Relaxed structures: I4/mmm Gd2BiO2(001) on R-3 Mo3Te4(11-20)

9 cells of Gd2BiO2(001) on 2 of Mo3Te4(11-20), with [010] along [0001]; the film is strained by +1.9% and +1.1% in the plane and −0.7% along its normal. The learned potential PET-MAD placed the film on the substrate, for up to three pairs of terminations. DFT then relaxed up to 6 Å on each side of the interface, with the rest of the substrate held and the rest of the film rigid, and the same atoms of each slab alone.

The interface (18 Bi, 36 Gd, 36 Mo, 36 O and 48 Te atoms), relaxed in r2SCAN+rVV10:
174
Lattice="6.494 9.8195 0 -7.734 9.8195 0 0 0 43.2" pbc="T T F"
Te 2.513 4.142 7.358
Te 1.893 13.961 7.358
Te -1.111 4.375 8.588
Te -1.731 14.195 8.588
Mo -3.385 5.942 9.04
Mo 3.729 5.942 9.04
Te -5.664 7.411 9.156
Te 1.45 7.411 9.156
Mo -4.074 13.138 9.703
Mo 3.04 13.138 9.703
Mo 1.475 4.766 9.882
Mo 0.855 14.585 9.882
Te -1.988 7.784 10.494
Te 5.126 7.784 10.494
Te -6.344 11.871 10.498
Te 0.769 11.871 10.498
Mo -2.079 5.119 11.172
Mo -2.699 14.939 11.172
Mo -4.307 6.583 11.411
Mo 2.807 6.583 11.411
Te -2.594 12.237 11.837
Te 4.52 12.237 11.837
Mo -5.019 13.703 12.067
Mo 2.095 13.703 12.067
Te 0.486 5.514 12.398
Te -0.134 15.334 12.398
Te -5.005 9.146 12.459
Te 2.109 9.146 12.459
Te -3.054 5.597 13.725
Te -3.674 15.417 13.725
Te -1.421 9.222 13.795
Te 5.692 9.222 13.795
Mo -3.665 10.847 14.119
Mo 3.449 10.847 14.119
Te -6.054 12.286 14.312
Te 1.06 12.286 14.312
Mo -3.753 8.173 14.767
Mo 3.361 8.173 14.767
Mo -5.974 9.642 15.009
Mo 1.14 9.642 15.009
Te -1.677 2.843 15.657
Te 1.057 6.977 15.657
Te -2.297 12.662 15.657
Te 0.437 16.796 15.657
Mo -2.38 9.997 16.304
Mo 4.734 9.997 16.304
Mo -4.601 11.466 16.546
Mo 2.513 11.466 16.546
Te -2.3 7.353 17.002
Te 4.814 7.353 17.002
Mo -4.689 8.792 17.194
Mo 2.425 8.792 17.194
Te -6.932 10.417 17.518
Te 0.182 10.417 17.518
Te 2.434 4.222 17.589
Te 1.815 14.042 17.589
Te -3.385 10.502 18.858
Te 3.722 10.538 18.871
Te -1.781 14.072 18.885
Te -1.14 4.328 18.981
Mo 3.758 5.941 19.176
Mo -3.376 5.973 19.249
Te 0.653 17.122 19.289
Te 1.321 7.374 19.372
Mo -4.122 13.079 19.939
Mo 3.041 13.13 19.997
Mo 1.414 4.745 20.092
Mo 0.8 14.523 20.078
Te -2.599 17.544 20.76
Te 1.263 2.143 20.956
Te -2.089 7.852 20.995
Te 0.774 11.888 21.029
Mo -2.811 14.872 21.397
Mo -2.21 5.168 21.468
Mo 2.819 6.534 21.558
Mo -4.427 6.621 21.597
Te -2.768 12.175 22.277
Mo -4.961 13.872 22.261
Mo 2.082 13.972 22.295
Te 4.351 12.325 22.496
Te -0.299 15.319 22.519
Te -5.55 9.108 22.633
Te 0.405 5.496 22.729
Te 2.388 8.866 22.962
Gd 0.804 2.723 24.666
Gd -0.164 8.117 24.726
Gd 5.138 9.224 24.681
Gd 1.925 11.404 24.722
Gd -2.444 4.856 24.804
Gd 2.982 6.032 24.833
Gd -3.658 10.319 24.756
Gd -1.471 13.623 24.818
Gd 0.781 16.895 24.912
O -0.259 1.053 25.711
O -1.903 9.233 25.662
O 0.223 12.491 25.748
O -0.78 3.761 25.836
O 1.906 4.316 25.819
O -1.33 6.518 25.805
O 3.565 10.348 25.833
O -5.287 11.447 25.765
O -0.946 17.98 25.829
O -4.054 5.957 25.906
O 4.132 7.642 25.871
O 0.796 9.8 25.853
O -2.538 11.962 25.868
O 2.954 13.04 25.867
O -3.099 14.723 25.858
O -0.357 15.226 25.948
O 1.348 7.078 25.954
O -4.635 8.719 25.996
Gd -6.366 9.822 26.937
Gd -0.868 10.864 26.92
Gd 0.274 5.401 26.989
Gd -2.938 7.622 26.971
Gd 2.464 8.741 26.984
Gd 4.632 11.955 26.961
Gd -4.194 13.057 26.956
Gd 1.304 14.113 26.983
Gd -1.994 16.35 27.016
Bi 0.848 2.698 29.192
Bi -2.451 4.88 29.192
Bi 3.013 5.971 29.192
Bi -0.286 8.153 29.192
Bi 5.178 9.244 29.192
Bi -3.586 10.335 29.192
Bi 1.878 11.427 29.192
Bi -1.421 13.609 29.192
Bi 0.743 16.882 29.192
Gd 0.273 5.427 31.376
Gd -3.026 7.609 31.376
Gd 2.438 8.7 31.376
Gd -6.326 9.791 31.376
Gd -0.862 10.882 31.376
Gd 4.603 11.973 31.376
Gd -4.161 13.064 31.376
Gd 1.303 14.155 31.376
Gd -1.996 16.337 31.376
O -0.24 1.062 32.43
O -0.806 3.791 32.441
O 1.925 4.336 32.43
O -4.106 5.973 32.441
O -1.375 6.518 32.43
O 1.358 7.064 32.441
O 4.089 7.609 32.43
O -4.674 8.7 32.43
O -1.941 9.246 32.441
O 0.79 9.791 32.43
O 3.523 10.337 32.441
O -5.241 11.428 32.441
O -2.51 11.973 32.43
O 0.223 12.519 32.441
O 2.954 13.064 32.43
O -3.076 14.701 32.441
O -0.345 15.246 32.43
O -0.911 17.974 32.441
Gd 0.842 2.699 33.509
Gd -2.458 4.881 33.509
Gd 3.006 5.973 33.509
Gd -0.293 8.155 33.509
Gd 5.171 9.246 33.509
Gd -3.593 10.337 33.509
Gd 1.872 11.428 33.509
Gd -1.428 13.61 33.509
Gd 0.737 16.883 33.509
Bi 0.268 5.433 35.965
Bi -3.032 7.615 35.965
Bi 2.432 8.706 35.965
Bi -6.332 9.797 35.965
Bi -0.867 10.888 35.965
Bi 4.597 11.979 35.965
Bi -4.167 13.07 35.965
Bi 1.297 14.161 35.965
Bi -2.002 16.343 35.965

The strained slab of I4/mmm Gd2BiO2(001) alone (18 Bi, 36 Gd and 36 O atoms), relaxed in r2SCAN+rVV10:
90
Lattice="6.494 9.8195 0 -7.734 9.8195 0 0 0 24" pbc="T T F"
Gd 0.854 2.711 6.441
Gd -2.445 4.893 6.441
Gd 3.019 5.984 6.441
Gd -0.281 8.166 6.441
Gd 5.184 9.257 6.441
Gd -3.58 10.348 6.441
Gd 1.884 11.44 6.441
Gd -1.416 13.622 6.441
Gd 0.749 16.895 6.441
O -0.228 1.075 7.42
O -0.796 3.802 7.397
O 1.937 4.348 7.42
O -4.095 5.984 7.397
O -1.363 6.53 7.42
O 1.369 7.075 7.397
O 4.101 7.621 7.42
O -4.663 8.712 7.42
O -1.931 9.257 7.397
O 0.802 9.803 7.42
O 3.534 10.348 7.397
O -5.23 11.439 7.397
O -2.498 11.985 7.42
O 0.234 12.531 7.397
O 2.966 13.076 7.42
O -3.065 14.713 7.397
O -0.333 15.258 7.42
O -0.901 17.986 7.397
Gd 0.287 5.439 8.638
Gd -3.013 7.621 8.638
Gd 2.451 8.712 8.638
Gd -6.312 9.803 8.638
Gd -0.848 10.894 8.638
Gd 4.616 11.985 8.638
Gd -4.148 13.076 8.638
Gd 1.317 14.167 8.638
Gd -1.983 16.349 8.638
Bi 0.853 2.71 10.687
Bi -2.446 4.893 10.687
Bi 3.018 5.984 10.687
Bi -0.282 8.166 10.687
Bi 5.183 9.257 10.687
Bi -3.581 10.348 10.687
Bi 1.883 11.439 10.687
Bi -1.416 13.621 10.687
Bi 0.748 16.894 10.687
Gd 0.278 5.439 12.872
Gd -3.021 7.621 12.872
Gd 2.443 8.712 12.872
Gd -6.321 9.803 12.872
Gd -0.857 10.895 12.872
Gd 4.608 11.986 12.872
Gd -4.156 13.077 12.872
Gd 1.308 14.168 12.872
Gd -1.991 16.35 12.872
O -0.235 1.075 13.926
O -0.801 3.803 13.937
O 1.93 4.348 13.926
O -4.101 5.985 13.937
O -1.37 6.53 13.926
O 1.363 7.076 13.937
O 4.094 7.621 13.926
O -4.67 8.712 13.926
O -1.936 9.258 13.937
O 0.795 9.803 13.926
O 3.528 10.349 13.937
O -5.236 11.44 13.937
O -2.505 11.985 13.926
O 0.228 12.531 13.937
O 2.959 13.076 13.926
O -3.071 14.714 13.937
O -0.34 15.259 13.926
O -0.906 17.987 13.937
Gd 0.847 2.712 15.005
Gd -2.453 4.894 15.005
Gd 3.011 5.985 15.005
Gd -0.288 8.167 15.005
Gd 5.176 9.258 15.005
Gd -3.588 10.349 15.005
Gd 1.877 11.44 15.005
Gd -1.423 13.622 15.005
Gd 0.742 16.895 15.005
Bi 0.273 5.445 17.461
Bi -3.027 7.627 17.461
Bi 2.437 8.718 17.461
Bi -6.327 9.809 17.461
Bi -0.862 10.9 17.461
Bi 4.602 11.992 17.461
Bi -4.162 13.083 17.461
Bi 1.302 14.174 17.461
Bi -1.997 16.356 17.461

The interface (18 Bi, 36 Gd, 36 Mo, 36 O and 48 Te atoms), relaxed in r2SCAN+rVV10:
174
Lattice="6.494 9.8195 0 -7.734 9.8195 0 0 0 40.96" pbc="T T F"
Te 2.513 4.142 6.528
Te 1.893 13.961 6.528
Te -1.111 4.375 7.758
Te -1.731 14.195 7.758
Mo -3.385 5.942 8.21
Mo 3.729 5.942 8.21
Te -5.664 7.411 8.326
Te 1.45 7.411 8.326
Mo -4.074 13.138 8.873
Mo 3.04 13.138 8.873
Mo 1.475 4.766 9.052
Mo 0.855 14.585 9.052
Te -1.988 7.784 9.664
Te 5.126 7.784 9.664
Te -6.344 11.871 9.668
Te 0.769 11.871 9.668
Mo -2.079 5.119 10.342
Mo -2.699 14.939 10.342
Mo -4.307 6.583 10.58
Mo 2.807 6.583 10.58
Te -2.594 12.237 11.006
Te 4.52 12.237 11.006
Mo -5.019 13.703 11.237
Mo 2.095 13.703 11.237
Te 0.486 5.514 11.567
Te -5.005 9.146 11.629
Te 2.109 9.146 11.629
Te -0.134 15.334 11.567
Te -3.054 5.597 12.894
Te -3.674 15.417 12.894
Te -1.421 9.222 12.964
Te 5.692 9.222 12.964
Mo -3.665 10.847 13.289
Mo 3.449 10.847 13.289
Te -6.054 12.286 13.482
Te 1.06 12.286 13.482
Mo -3.753 8.173 13.937
Mo 3.361 8.173 13.937
Mo -5.974 9.642 14.179
Mo 1.14 9.642 14.179
Te -1.677 2.843 14.826
Te 1.057 6.977 14.826
Te -2.297 12.662 14.826
Te 0.437 16.796 14.826
Mo -2.38 9.997 15.474
Mo 4.734 9.997 15.474
Mo -4.601 11.466 15.716
Mo 2.513 11.466 15.716
Te -2.3 7.353 16.171
Te 4.814 7.353 16.171
Mo -4.689 8.792 16.364
Mo 2.425 8.792 16.364
Te -6.932 10.417 16.688
Te 0.182 10.417 16.688
Te 2.434 4.222 16.758
Te 1.815 14.042 16.758
Te -3.354 10.49 18.014
Te 3.767 10.5 18.016
Te -1.087 4.362 18.074
Te -1.701 14.117 18.104
Mo -3.336 5.911 18.472
Mo 3.802 5.886 18.459
Te -5.668 7.425 18.753
Te 1.481 7.467 18.764
Mo -4.051 13.017 19.04
Mo 3.066 13.061 19.015
Mo 1.491 4.76 19.298
Mo 0.867 14.529 19.317
Te -6.364 11.879 19.905
Te 0.758 11.856 19.943
Te -2.507 17.497 19.917
Te -2.027 7.753 20.057
Mo -2.06 5.016 20.599
Mo -2.666 14.807 20.648
Mo -4.243 6.468 20.91
Mo 2.976 6.511 20.879
Te 4.533 12.148 21.102
Te -2.575 12.173 21.149
Mo 2.155 13.588 21.509
Mo -5.022 13.656 21.491
Te 0.53 5.648 21.761
Te -0.136 15.372 21.801
Bi -4.617 8.32 23.112
Te 3.738 8.272 23.077
Bi 0.549 8.775 23.135
Te -2.939 5.5 23.274
Bi 0.13 3.102 23.416
Bi 2.377 11.299 23.498
Bi -3.453 15.092 23.484
Bi -1.113 19.386 23.476
Bi -4.879 11.757 23.724
Bi -2.101 9.961 23.884
Bi 0.025 13.164 23.913
Gd 1.764 4.835 25.999
Gd -1.602 7.196 25.979
Gd 2.695 13.641 26.031
Gd -0.516 15.824 26.004
Gd 3.9 8.223 26.101
Gd -4.873 9.335 26.144
Gd -2.684 12.502 26.117
Gd -0.394 1.609 26.194
Gd 0.547 10.378 26.168
O 0.076 6.008 26.944
O -2.663 5.501 27.034
O -2.104 2.758 27.089
O 2.808 6.534 27.067
O -5.953 7.635 27.116
O -3.224 8.194 27.146
O -4.339 13.651 27.125
O -1.606 14.224 27.107
O 1.108 14.777 27.121
O -2.176 16.91 27.067
O 0.674 3.31 27.197
O -0.509 8.705 27.202
O 2.234 9.287 27.151
O 4.96 9.825 27.226
O -1.055 11.485 27.246
O 1.665 12.043 27.209
O -6.507 10.385 27.268
O -3.779 10.944 27.26
Gd -1.024 4.429 28.191
Gd 1.155 7.59 28.224
Gd -3.264 15.293 28.237
Gd -4.288 6.559 28.26
Gd -2.144 9.813 28.333
Gd 3.312 10.951 28.302
Gd 0.026 13.154 28.306
Gd -1.104 18.513 28.295
Gd -5.42 12.051 28.351
Bi -0.435 1.657 30.406
Bi 1.729 4.93 30.406
Bi -1.57 7.112 30.406
Bi 3.894 8.203 30.406
Bi -4.87 9.294 30.406
Bi 0.595 10.385 30.406
Bi -2.705 12.567 30.406
Bi 2.759 13.659 30.406
Bi -0.54 15.841 30.406
Gd -1.003 4.388 32.427
Gd -4.302 6.57 32.427
Gd 1.162 7.661 32.427
Gd -2.137 9.843 32.427
Gd 3.327 10.934 32.427
Gd -5.437 12.025 32.427
Gd 0.027 13.116 32.427
Gd -3.272 15.299 32.427
Gd -1.108 18.572 32.427
O 0.649 3.297 33.636
O -2.651 5.479 33.636
O 2.814 6.57 33.636
O -5.95 7.661 33.636
O -0.486 8.752 33.636
O 4.978 9.843 33.636
O -3.785 10.934 33.636
O 1.679 12.025 33.636
O -1.621 14.207 33.636
O -2.083 2.754 33.653
O 0.082 6.027 33.653
O -3.218 8.209 33.653
O 2.247 9.3 33.653
O -6.517 10.391 33.653
O -1.053 11.482 33.653
O -4.352 13.664 33.653
O 1.112 14.755 33.653
O -2.188 16.937 33.653
Gd -0.434 1.662 34.553
Gd 1.731 4.935 34.553
Gd -1.569 7.117 34.553
Gd 3.896 8.208 34.553
Gd -4.868 9.3 34.553
Gd 0.596 10.391 34.553
Gd -2.703 12.573 34.553
Gd 2.761 13.664 34.553
Gd -0.539 15.846 34.553

The strained slab of I4/mmm Gd2BiO2(001) alone (18 Bi, 36 Gd and 36 O atoms), relaxed in r2SCAN+rVV10:
90
Lattice="6.494 9.8195 0 -7.734 9.8195 0 0 0 25.6" pbc="T T F"
Bi -2.847 12.748 6.528
Bi 2.302 10.733 7.479
Bi 0.676 8.07 7.65
Bi -6.772 8.954 7.561
Bi -4.206 7.074 7.671
Bi -2.136 9.492 7.811
Bi 0.047 12.872 7.883
Bi -5.453 11.774 7.96
Bi -3.226 15.261 8.002
Gd 3.82 8.161 10.13
Gd -0.337 1.507 10.153
Gd 1.811 4.872 10.155
Gd -1.619 7.177 10.24
Gd -2.706 12.499 10.201
Gd 2.626 13.569 10.151
Gd -0.557 15.809 10.154
Gd -4.848 9.246 10.291
Gd 0.527 10.334 10.282
O -2.08 2.679 11.066
O 0.639 3.236 11.185
O -2.684 5.389 11.174
O 0.066 5.944 11.166
O 4.965 9.767 11.197
O -2.226 16.901 11.201
O 2.8 6.524 11.252
O 2.244 9.229 11.302
O 1.665 11.986 11.347
O -4.366 13.627 11.307
O -1.628 14.18 11.301
O 1.078 14.691 11.251
O 0.515 17.402 11.343
O -3.227 8.152 11.41
O -0.518 8.697 11.416
O -6.544 10.33 11.363
O -3.795 10.909 11.389
O -1.094 11.443 11.371
Gd -1.03 4.313 12.277
Gd 3.353 10.889 12.342
Gd -4.318 6.473 12.395
Gd 1.145 7.569 12.393
Gd -5.455 12.001 12.421
Gd -0.01 13.088 12.429
Gd -3.266 15.268 12.38
Gd -1.148 18.483 12.399
Gd -2.166 9.819 12.5
Bi -0.456 1.609 14.554
Bi 1.708 4.883 14.554
Bi -1.591 7.065 14.554
Bi 3.873 8.156 14.554
Bi -4.891 9.247 14.554
Bi 0.574 10.338 14.554
Bi -2.726 12.52 14.554
Bi 2.738 13.611 14.554
Bi -0.561 15.793 14.554
Gd -1.024 4.34 16.576
Gd -4.323 6.523 16.576
Gd 1.141 7.614 16.576
Gd -2.158 9.796 16.576
Gd 3.306 10.887 16.576
Gd -5.458 11.978 16.576
Gd 0.006 13.069 16.576
Gd -3.293 15.251 16.576
Gd -1.128 18.524 16.576
O -2.104 2.706 17.802
O 0.628 3.249 17.785
O -2.671 5.431 17.785
O 0.061 5.979 17.802
O 2.793 6.522 17.785
O -5.971 7.613 17.785
O -3.238 8.161 17.802
O -0.507 8.704 17.785
O 2.226 9.252 17.802
O 4.957 9.795 17.785
O -6.538 10.343 17.802
O -3.806 10.886 17.785
O -1.074 11.434 17.802
O 1.658 11.977 17.785
O -4.373 13.617 17.802
O -1.642 14.16 17.785
O 1.091 14.708 17.802
O -2.209 16.89 17.802
Gd -0.454 1.615 18.701
Gd 1.71 4.888 18.701
Gd -1.589 7.07 18.701
Gd 3.875 8.161 18.701
Gd -4.889 9.252 18.701
Gd 0.575 10.343 18.701
Gd -2.724 12.525 18.701
Gd 2.74 13.616 18.701
Gd -0.56 15.798 18.701
